Relaxed structures: Im-3m Li(110) on I4/m Ti4O5(101)

12 cells of Li(110) on 4 of Ti4O5(101), with [001] along [1-1-1]; the film is strained by +2.4% and −2.1% in the plane and +0.5% along its normal. The learned potential PET-MAD placed the film on the substrate, for up to three pairs of terminations. DFT then relaxed up to 6 Å on each side of the interface, with the rest of the substrate held and the rest of the film rigid, and the same atoms of each slab alone.

The interface (Li60O80Ti64), relaxed in r2SCAN+rVV10:
204
Lattice="-10.1998 0 0 3.4168 -10.06 0 0 0 38.4" pbc="T T F"
O -4.196 -7.107 7.451
O 0.904 -7.107 7.451
Ti -5.9 -5.974 7.495
Ti -0.8 -5.974 7.495
O -8.454 -2.077 7.451
O -3.354 -2.077 7.451
Ti -5.058 -0.944 7.495
Ti 0.042 -0.944 7.495
Ti -2.686 -8.356 7.898
Ti 2.414 -8.356 7.898
Ti -6.944 -3.326 7.898
Ti -1.844 -3.326 7.898
O -5.956 -9.389 8.176
O -0.856 -9.389 8.176
O -5.114 -4.359 8.176
O -0.014 -4.359 8.176
Ti -3.403 -5.486 8.49
Ti 1.697 -5.486 8.49
Ti -7.662 -0.456 8.49
Ti -2.562 -0.456 8.49
O -6.875 -6.647 9.04
O -1.775 -6.647 9.04
O -6.034 -1.617 9.04
O -0.934 -1.617 9.04
Ti -5.189 -7.819 9.159
Ti -0.089 -7.819 9.159
Ti -4.347 -2.789 9.159
Ti 0.753 -2.789 9.159
O -3.451 -8.938 9.663
O 1.648 -8.938 9.663
O -7.71 -3.908 9.663
O -2.61 -3.908 9.663
O -4.244 -6.317 10.32
O 0.856 -6.317 10.32
O -8.502 -1.287 10.32
O -3.402 -1.287 10.32
Ti -7.593 -7.395 10.781
Ti -2.493 -7.395 10.781
Ti -6.752 -2.365 10.781
Ti -1.652 -2.365 10.781
O -5.897 -8.53 11.049
O -0.797 -8.53 11.049
O -5.056 -3.5 11.049
O 0.044 -3.5 11.049
Ti -4.233 -9.788 11.382
Ti 0.866 -9.788 11.382
Ti -8.492 -4.758 11.382
Ti -3.392 -4.758 11.382
O -6.849 -5.809 11.767
O -1.749 -5.809 11.767
O -6.007 -0.779 11.767
O -0.907 -0.779 11.767
Ti -5.179 -6.826 12.109
Ti -0.08 -6.826 12.109
Ti -9.438 -1.796 12.109
Ti -4.338 -1.796 12.109
O -3.507 -8.071 12.394
O 1.593 -8.071 12.394
O -7.765 -3.041 12.394
O -2.665 -3.041 12.394
Ti -6.929 -9.246 12.722
Ti -1.829 -9.246 12.722
Ti -6.088 -4.216 12.722
Ti -0.988 -4.216 12.722
O -4.281 -5.268 13.161
O 0.819 -5.268 13.161
O -8.539 -0.238 13.161
O -3.439 -0.238 13.161
O -5.97 -7.727 13.799
O -0.87 -7.727 13.799
O -5.128 -2.697 13.799
O -0.028 -2.697 13.799
Ti -4.163 -8.78 14.238
Ti 0.937 -8.78 14.238
Ti -8.421 -3.75 14.238
Ti -3.321 -3.75 14.238
O -2.486 -9.954 14.566
O 2.614 -9.954 14.566
O -6.744 -4.924 14.566
O -1.644 -4.924 14.566
Ti -5.088 -6.174 14.853
Ti 0.012 -6.174 14.853
Ti -9.346 -1.144 14.853
Ti -4.246 -1.144 14.853
O -3.407 -7.194 15.207
O 1.69 -7.187 15.215
O -7.667 -2.162 15.207
O -2.566 -2.162 15.206
Ti -6.879 -8.244 15.597
Ti -1.77 -8.246 15.598
Ti -6.031 -3.216 15.595
Ti -0.929 -3.214 15.598
O -5.176 -9.509 15.904
O -0.077 -9.509 15.902
O -4.337 -4.478 15.902
O 0.769 -4.476 15.905
Ti -7.754 -5.647 16.334
Ti -2.654 -5.647 16.3
Ti -6.913 -0.633 16.319
Ti -1.811 -0.624 16.308
O -5.955 -6.698 16.632
O -0.854 -6.694 16.633
O -5.104 -1.674 16.624
O -0.012 -1.669 16.633
O -2.494 -9.18 17.333
O 2.613 -9.171 17.335
O -6.738 -4.134 17.342
O -1.64 -4.141 17.331
Ti -4.959 -5.234 17.767
Ti 0.149 -5.227 17.764
Ti -9.217 -0.208 17.761
Ti -4.118 -0.212 17.759
O -3.462 -6.567 17.879
O 1.622 -6.566 17.914
O -7.745 -1.548 17.901
O -2.63 -1.545 17.888
Ti -6.884 -7.505 18.307
Ti -1.776 -7.527 18.3
Ti -6.037 -2.471 18.297
Ti -0.934 -2.482 18.307
O -5.198 -8.64 18.836
O -0.1 -8.646 18.825
O -4.358 -3.605 18.835
O 0.744 -3.602 18.854
Ti -3.571 -9.92 19.021
Ti 1.524 -9.909 19.004
Ti -2.732 -4.871 19
Ti -7.838 -4.864 19.054
O -0.918 -5.955 19.419
O -6.02 -5.947 19.444
O -5.176 -0.92 19.438
O -0.074 -0.917 19.425
Ti -4.226 -6.971 19.664
Ti 0.862 -6.967 19.713
Ti -8.449 -1.947 19.725
Ti -3.389 -1.934 19.697
O -2.651 -8.246 20.033
O 2.442 -8.242 20.046
O -6.9 -3.175 20.005
O -1.809 -3.207 20.035
Li -6.076 -9.367 20.46
Li -0.944 -9.391 20.481
Li -5.328 -4.304 20.503
Li -0.041 -4.344 20.522
O 1.626 -5.573 20.799
O -3.416 -5.54 20.771
O -7.707 -0.501 20.838
O -2.594 -0.506 20.812
Li -0.997 -1.689 21.028
Li -1.826 -6.754 21.074
Li -6.975 -6.703 21.107
Li -6.132 -1.761 21.147
Li -3.382 -9.052 21.601
Li 1.583 -9.001 21.576
Li -2.584 -4.008 21.585
Li -4.083 -6.046 22.385
Li 1.061 -5.816 22.6
Li -3.15 -0.996 22.588
Li -8.493 -0.807 22.58
Li -0.628 -8.145 23.685
Li -0.495 -2.706 23.831
Li -7.484 -3.382 23.867
Li -4.322 -3.365 23.886
Li 3.027 -8.978 24.036
Li -3.986 -8.212 24.207
Li -6.12 -6.154 24.161
Li -1.978 -5.439 24.195
Li -5.732 -0.68 24.152
Li -5.71 -8.229 26.485
Li -2.311 -8.229 26.485
Li 1.089 -8.229 26.485
Li -7.415 -5.714 26.485
Li -4.015 -5.714 26.485
Li -0.615 -5.714 26.485
Li -5.719 -3.199 26.485
Li -2.319 -3.199 26.485
Li 1.081 -3.199 26.485
Li -7.423 -0.684 26.485
Li -4.023 -0.684 26.485
Li -0.623 -0.684 26.485
Li -4.011 -8.246 28.919
Li -0.611 -8.246 28.919
Li 2.789 -8.246 28.919
Li -5.715 -5.731 28.919
Li -2.315 -5.731 28.919
Li 1.085 -5.731 28.919
Li -7.419 -3.216 28.919
Li -4.019 -3.216 28.919
Li -0.619 -3.216 28.919
Li -9.123 -0.701 28.919
Li -5.723 -0.701 28.919
Li -2.323 -0.701 28.919
Li -5.713 -8.232 31.299
Li -2.313 -8.232 31.299
Li 1.087 -8.232 31.299
Li -7.417 -5.717 31.299
Li -4.017 -5.717 31.299
Li -0.617 -5.717 31.299
Li -5.721 -3.202 31.299
Li -2.321 -3.202 31.299
Li 1.079 -3.202 31.299
Li -7.425 -0.687 31.299
Li -4.025 -0.687 31.299
Li -0.625 -0.687 31.299

The strained slab of Im-3m Li(110) alone (Li60), relaxed in r2SCAN+rVV10:
60
Lattice="-10.1998 0 0 3.4168 -10.06 0 0 0 23.04" pbc="T T F"
Li -5.656 -8.854 6.718
Li -2.28 -8.886 6.72
Li 1.123 -8.879 6.739
Li -0.572 -6.368 6.708
Li -7.373 -6.347 6.728
Li -3.972 -6.335 6.704
Li -5.672 -3.827 6.741
Li -2.258 -3.818 6.737
Li 1.113 -3.841 6.734
Li -7.38 -1.338 6.689
Li -3.977 -1.319 6.73
Li -0.564 -1.303 6.724
Li -3.955 -8.501 9.103
Li -0.585 -8.525 9.104
Li 2.839 -8.516 9.092
Li -5.659 -6.003 9.106
Li -2.26 -5.987 9.089
Li 1.117 -6.017 9.102
Li -7.382 -3.511 9.109
Li -3.965 -3.479 9.108
Li -0.567 -3.475 9.123
Li -9.05 -0.965 9.094
Li -5.695 -0.988 9.098
Li -2.275 -0.958 9.106
Li -5.675 -8.068 11.537
Li -2.275 -8.068 11.537
Li 1.125 -8.068 11.537
Li -7.379 -5.553 11.537
Li -3.979 -5.553 11.537
Li -0.579 -5.553 11.537
Li -9.083 -3.038 11.537
Li -5.683 -3.038 11.537
Li -2.284 -3.038 11.537
Li -7.388 -0.523 11.537
Li -3.988 -0.523 11.537
Li -0.588 -0.523 11.537
Li -7.375 -8.085 13.97
Li -3.975 -8.085 13.97
Li -0.575 -8.085 13.97
Li -5.679 -5.569 13.97
Li -2.279 -5.569 13.97
Li 1.121 -5.569 13.97
Li -7.383 -3.055 13.97
Li -3.984 -3.055 13.97
Li -0.584 -3.055 13.97
Li -9.088 -0.539 13.97
Li -5.688 -0.539 13.97
Li -2.288 -0.539 13.97
Li -5.677 -8.071 16.351
Li -2.277 -8.071 16.351
Li 1.123 -8.071 16.351
Li -7.381 -5.556 16.351
Li -3.982 -5.556 16.351
Li -0.582 -5.556 16.351
Li -9.086 -3.041 16.351
Li -5.686 -3.041 16.351
Li -2.286 -3.041 16.351
Li -7.39 -0.526 16.351
Li -3.99 -0.526 16.351
Li -0.59 -0.526 16.351

The interface (Li60O80Ti64), relaxed in r2SCAN+rVV10:
204
Lattice="-10.1998 0 0 3.4168 -10.06 0 0 0 38.4" pbc="T T F"
O -4.061 -6.321 7.378
O 1.039 -6.321 7.378
O -8.32 -1.291 7.378
O -3.22 -1.291 7.378
O -5.853 -8.587 7.857
O -0.753 -8.587 7.857
Ti -7.553 -7.495 7.856
Ti -2.454 -7.495 7.856
O -5.011 -3.557 7.857
O 0.089 -3.557 7.857
Ti -6.712 -2.466 7.856
Ti -1.612 -2.466 7.856
Ti -4.308 -9.782 8.261
Ti 0.791 -9.782 8.261
Ti -8.567 -4.752 8.261
Ti -3.467 -4.752 8.261
O -6.823 -5.807 8.594
O -1.723 -5.807 8.594
O -5.982 -0.777 8.594
O -0.882 -0.777 8.594
Ti -5.184 -6.936 8.912
Ti -0.085 -6.936 8.912
Ti -9.443 -1.907 8.912
Ti -4.343 -1.907 8.912
O -3.508 -8.093 9.408
O 1.592 -8.093 9.408
O -7.767 -3.063 9.408
O -2.667 -3.063 9.408
Ti -6.881 -9.228 9.557
Ti -1.782 -9.228 9.557
Ti -6.04 -4.198 9.557
Ti -0.94 -4.198 9.557
O -4.29 -5.321 10.023
O 0.81 -5.321 10.023
O -8.548 -0.291 10.023
O -3.448 -0.291 10.023
O -5.925 -7.738 10.712
O -0.825 -7.738 10.712
O -5.083 -2.708 10.712
O 0.017 -2.708 10.712
Ti -4.155 -8.834 11.171
Ti 0.945 -8.834 11.171
Ti -8.414 -3.804 11.171
Ti -3.314 -3.804 11.171
O -2.465 -9.966 11.445
O 2.635 -9.966 11.445
O -6.723 -4.936 11.445
O -1.624 -4.936 11.445
Ti -5.057 -6.18 11.774
Ti 0.043 -6.18 11.774
Ti -9.316 -1.15 11.774
Ti -4.216 -1.15 11.774
O -3.416 -7.234 12.141
O 1.683 -7.234 12.141
O -7.675 -2.204 12.141
O -2.575 -2.204 12.141
Ti -6.846 -8.246 12.494
Ti -1.746 -8.246 12.494
Ti -6.004 -3.216 12.494
Ti -0.904 -3.216 12.494
O -5.19 -9.496 12.781
O -0.09 -9.496 12.781
O -4.348 -4.466 12.781
O 0.752 -4.466 12.781
Ti -7.771 -5.641 13.109
Ti -2.671 -5.641 13.109
Ti -6.929 -0.611 13.109
Ti -1.829 -0.611 13.109
O -5.964 -6.693 13.548
O -0.864 -6.693 13.548
O -5.122 -1.663 13.548
O -0.023 -1.663 13.548
O -2.553 -9.152 14.186
O 2.547 -9.152 14.186
O -6.811 -4.122 14.186
O -1.711 -4.122 14.186
Ti -5.004 -5.175 14.625
Ti 0.096 -5.175 14.625
Ti -9.263 -0.145 14.625
Ti -4.163 -0.145 14.625
O -3.327 -6.349 14.953
O 1.773 -6.349 14.953
O -7.585 -1.319 14.953
O -2.485 -1.319 14.953
Ti -6.77 -7.629 15.247
Ti -1.671 -7.629 15.248
Ti -5.93 -2.598 15.248
Ti -0.828 -2.599 15.247
O -5.084 -8.641 15.608
O 0.015 -8.641 15.61
O -4.244 -3.612 15.608
O 0.859 -3.61 15.61
Ti -3.421 -9.679 15.986
Ti 1.678 -9.68 15.988
Ti -7.68 -4.649 15.987
Ti -2.579 -4.649 15.988
O -6.02 -5.926 16.29
O -0.918 -5.927 16.29
O -5.177 -0.897 16.29
O -0.078 -0.896 16.291
Ti -3.486 -2.061 16.649
Ti -4.331 -7.089 16.652
Ti 0.77 -7.092 16.657
Ti -8.589 -2.059 16.659
O -2.531 -8.135 17.048
O 2.57 -8.136 17.047
O -6.79 -3.104 17.048
O -1.685 -3.105 17.045
O -3.367 -5.574 17.696
O 1.732 -5.575 17.699
O -7.626 -0.541 17.7
O -2.525 -0.547 17.699
Ti -6.666 -6.641 18.169
Ti -1.566 -6.64 18.168
Ti -5.826 -1.608 18.172
Ti -0.723 -1.611 18.17
O -5.075 -7.904 18.341
O 0.022 -7.903 18.348
O -4.23 -2.866 18.341
O 0.863 -2.875 18.348
Ti -3.417 -9 18.72
Ti 1.682 -9.003 18.717
Ti -7.677 -3.973 18.718
Ti -2.572 -3.97 18.712
O -1.75 -10.045 19.192
O 3.348 -10.05 19.192
O -6.008 -5.015 19.186
O -0.91 -5.019 19.191
Ti -4.388 -6.176 19.431
Ti 0.714 -6.18 19.441
Ti -8.644 -1.15 19.44
Ti -3.546 -1.145 19.443
O -2.632 -7.351 19.815
O 2.469 -7.358 19.818
O -6.889 -2.324 19.818
O -1.788 -2.327 19.813
Ti -5.957 -8.445 20.07
Ti -0.857 -8.446 20.08
Ti -5.117 -3.405 20.065
Ti -0.011 -3.426 20.081
O -4.292 -9.634 20.478
O 0.8 -9.642 20.489
O -8.546 -4.619 20.485
O -3.461 -4.604 20.473
Li -6.975 -5.801 20.883
Li -1.904 -5.775 20.884
Li -6.147 -0.754 20.895
Li -1.056 -0.762 20.891
Li -3.436 -8.085 21.424
Li 1.675 -8.127 21.416
Li -7.68 -3.09 21.418
Li -2.587 -3.085 21.413
Li -4.207 -5.056 22.165
Li 0.966 -5.139 22.191
Li -8.416 -0.068 22.157
Li -3.342 -0.047 22.223
Li -0.856 -7.346 23
Li 0.126 -2.375 22.969
Li -5.856 -7.477 23.087
Li -5.088 -2.395 23.077
Li -1.294 -4.593 23.838
Li 2.924 -9.842 23.896
Li -2.359 -9.539 23.869
Li -6.636 -4.761 23.898
Li 1.625 -7.285 24.191
Li -3.416 -6.63 24.25
Li -2.536 -2.038 24.156
Li -7.64 -1.881 24.186
Li -6.941 -8.272 26.449
Li -3.541 -8.272 26.449
Li -0.141 -8.272 26.449
Li -5.245 -5.757 26.449
Li -1.845 -5.757 26.449
Li 1.555 -5.757 26.449
Li -6.949 -3.242 26.449
Li -3.549 -3.242 26.449
Li -0.15 -3.242 26.449
Li -8.654 -0.727 26.449
Li -5.254 -0.727 26.449
Li -1.854 -0.727 26.449
Li -5.241 -8.289 28.883
Li -1.841 -8.289 28.883
Li 1.559 -8.289 28.883
Li -6.945 -5.774 28.883
Li -3.545 -5.774 28.883
Li -0.145 -5.774 28.883
Li -8.649 -3.259 28.883
Li -5.25 -3.259 28.883
Li -1.85 -3.259 28.883
Li -6.954 -0.744 28.883
Li -3.554 -0.744 28.883
Li -0.154 -0.744 28.883
Li -6.943 -8.275 31.263
Li -3.543 -8.275 31.263
Li -0.143 -8.275 31.263
Li -5.247 -5.76 31.263
Li -1.847 -5.76 31.263
Li 1.552 -5.76 31.263
Li -6.952 -3.245 31.263
Li -3.552 -3.245 31.263
Li -0.152 -3.245 31.263
Li -8.656 -0.73 31.263
Li -5.256 -0.73 31.263
Li -1.856 -0.73 31.263

The interface (Li60O80Ti64), relaxed in r2SCAN+rVV10:
204
Lattice="-10.1998 0 0 3.4168 -10.06 0 0 0 38.4" pbc="T T F"
O -3.324 -8.835 7.067
O 1.775 -8.835 7.067
O -7.583 -3.805 7.067
O -2.483 -3.805 7.067
O -4.09 -6.285 7.726
O 1.009 -6.285 7.726
O -8.349 -1.254 7.726
O -3.249 -1.254 7.726
Ti -7.633 -7.518 8.055
Ti -2.533 -7.518 8.055
Ti -6.792 -2.488 8.055
Ti -1.692 -2.488 8.055
Ti -4.294 -9.702 8.337
Ti 0.806 -9.702 8.337
O -5.888 -8.493 8.327
O -0.788 -8.493 8.327
Ti -8.552 -4.672 8.337
Ti -3.452 -4.672 8.337
O -5.047 -3.463 8.327
O 0.053 -3.463 8.327
O -6.825 -5.84 8.855
O -1.725 -5.84 8.855
O -5.984 -0.81 8.855
O -0.884 -0.81 8.855
Ti -5.137 -6.815 9.389
Ti -0.037 -6.815 9.389
Ti -9.395 -1.785 9.389
Ti -4.295 -1.785 9.389
O -3.436 -8.183 9.623
O 1.664 -8.183 9.623
O -7.695 -3.153 9.623
O -2.595 -3.153 9.623
Ti -6.794 -9.417 9.945
Ti -1.694 -9.417 9.945
Ti -5.952 -4.387 9.945
Ti -0.852 -4.387 9.945
O -4.102 -5.289 10.288
O 0.998 -5.289 10.288
O -8.36 -0.259 10.288
O -3.26 -0.259 10.288
O -5.952 -7.78 11.016
O -0.852 -7.78 11.016
O -5.111 -2.75 11.016
O -0.011 -2.75 11.016
Ti -4.149 -8.826 11.471
Ti 0.951 -8.826 11.471
Ti -8.408 -3.796 11.471
Ti -3.308 -3.796 11.471
O -2.487 -9.968 11.768
O 2.613 -9.968 11.768
O -6.746 -4.938 11.768
O -1.646 -4.938 11.768
Ti -5.072 -6.133 11.933
Ti 0.028 -6.133 11.933
Ti -9.33 -1.103 11.933
Ti -4.231 -1.103 11.933
O -3.417 -7.21 12.407
O 1.683 -7.21 12.407
O -7.675 -2.18 12.407
O -2.575 -2.18 12.407
Ti -6.846 -8.246 12.788
Ti -1.746 -8.246 12.788
Ti -6.004 -3.216 12.788
Ti -0.904 -3.216 12.788
O -5.19 -9.496 13.075
O -0.09 -9.496 13.075
O -4.348 -4.466 13.075
O 0.752 -4.466 13.075
Ti -7.771 -5.641 13.403
Ti -2.671 -5.641 13.403
Ti -6.929 -0.611 13.403
Ti -1.829 -0.611 13.403
O -5.964 -6.693 13.842
O -0.864 -6.693 13.842
O -5.122 -1.663 13.842
O -0.023 -1.663 13.842
O -2.553 -9.152 14.48
O 2.547 -9.152 14.48
O -6.811 -4.122 14.48
O -1.711 -4.122 14.48
Ti -5.004 -5.175 14.919
Ti 0.096 -5.175 14.919
Ti -9.263 -0.145 14.919
Ti -4.163 -0.145 14.919
O -3.334 -6.393 15.225
O 1.767 -6.382 15.234
O -7.587 -1.352 15.246
O -2.49 -1.343 15.264
Ti -6.76 -7.634 15.502
Ti -1.649 -7.639 15.498
Ti -5.919 -2.616 15.518
Ti -0.815 -2.606 15.503
O -5.087 -8.626 15.896
O 0.023 -8.63 15.902
O -4.24 -3.588 15.906
O 0.861 -3.597 15.897
Ti -3.445 -9.702 16.238
Ti 1.671 -9.699 16.242
Ti -7.693 -4.673 16.24
Ti -2.616 -4.686 16.232
O -6.03 -5.933 16.579
O -0.927 -5.933 16.572
O -5.171 -0.89 16.558
O -0.071 -0.895 16.565
Ti -4.336 -7.045 16.933
Ti 0.77 -7.045 16.944
Ti -8.588 -2.023 16.967
Ti -3.501 -2.019 17.016
O -2.582 -8.14 17.284
O 2.519 -8.137 17.298
O -6.843 -3.111 17.327
O -1.742 -3.106 17.293
O -3.322 -5.549 17.987
O 1.782 -5.545 17.998
O -7.54 -0.504 17.986
O -2.432 -0.493 17.992
Ti -0.709 -1.656 18.445
Ti -5.785 -1.639 18.42
Ti -6.711 -6.71 18.487
Ti -1.612 -6.716 18.465
O -5.05 -7.876 18.62
O 0.059 -7.874 18.625
O -4.247 -2.936 18.646
O 0.881 -2.9 18.616
Ti -3.344 -8.904 19.101
Ti 1.774 -8.905 19.13
Ti -7.646 -3.928 19.14
Ti -2.529 -3.911 19.083
O -0.889 -5.092 19.442
O -0.013 -0.062 19.448
O -5.987 -5.097 19.487
O -5.136 -0.055 19.472
Ti -3.429 -1.202 19.632
Ti -4.253 -6.22 19.714
Ti 0.843 -6.228 19.74
Ti -8.511 -1.209 19.66
O -6.787 -2.268 20.132
Ti -0.926 -8.483 20.249
O -2.589 -7.267 20.232
O -1.719 -2.281 20.156
Ti -6.041 -8.487 20.26
O -7.671 -7.242 20.255
Ti -5.144 -3.512 20.313
Ti -0.039 -3.501 20.268
Li -1.738 -5.782 21.152
Li -0.774 -0.865 21.18
Li -5.92 -0.792 21.209
Li -6.726 -5.832 21.26
Li -3.425 -7.942 21.807
Li 1.784 -7.939 21.835
Li -2.54 -2.919 21.776
Li -7.623 -2.814 21.775
Li -3.117 -0.065 22.28
Li -5.075 -9.983 22.394
Li 1.036 -5.016 22.423
Li -4.141 -5.092 22.764
Li -0.608 -7.346 22.941
Li -5.031 -2.385 23.412
Li 0.408 -2.363 23.596
Li -5.876 -7.343 23.716
Li 2.616 -9.669 24.216
Li -1.277 -4.778 24.171
Li -7.027 -4.358 24.27
Li -0.968 -9.641 24.537
Li -2.884 -7.457 24.555
Li -2.446 -2.069 24.592
Li -7.231 -0.713 24.574
Li 1.33 -6.916 24.669
Li -7.563 -7.609 26.855
Li -4.163 -7.609 26.855
Li -0.763 -7.609 26.855
Li -5.867 -5.094 26.855
Li -2.467 -5.094 26.855
Li 0.933 -5.094 26.855
Li -7.571 -2.579 26.855
Li -4.171 -2.579 26.855
Li -0.771 -2.579 26.855
Li -9.276 -0.064 26.855
Li -5.876 -0.064 26.855
Li -2.476 -0.064 26.855
Li -5.863 -7.626 29.289
Li -2.463 -7.626 29.289
Li 0.937 -7.626 29.289
Li -7.567 -5.111 29.289
Li -4.167 -5.111 29.289
Li -0.767 -5.111 29.289
Li -9.271 -2.596 29.289
Li -5.872 -2.596 29.289
Li -2.472 -2.596 29.289
Li -7.576 -0.081 29.289
Li -4.176 -0.081 29.289
Li -0.776 -0.081 29.289
Li -7.565 -7.612 31.669
Li -4.165 -7.612 31.669
Li -0.765 -7.612 31.669
Li -5.869 -5.097 31.669
Li -2.469 -5.097 31.669
Li 0.93 -5.097 31.669
Li -7.574 -2.582 31.669
Li -4.174 -2.582 31.669
Li -0.774 -2.582 31.669
Li -9.278 -0.067 31.669
Li -5.878 -0.067 31.669
Li -2.478 -0.067 31.669
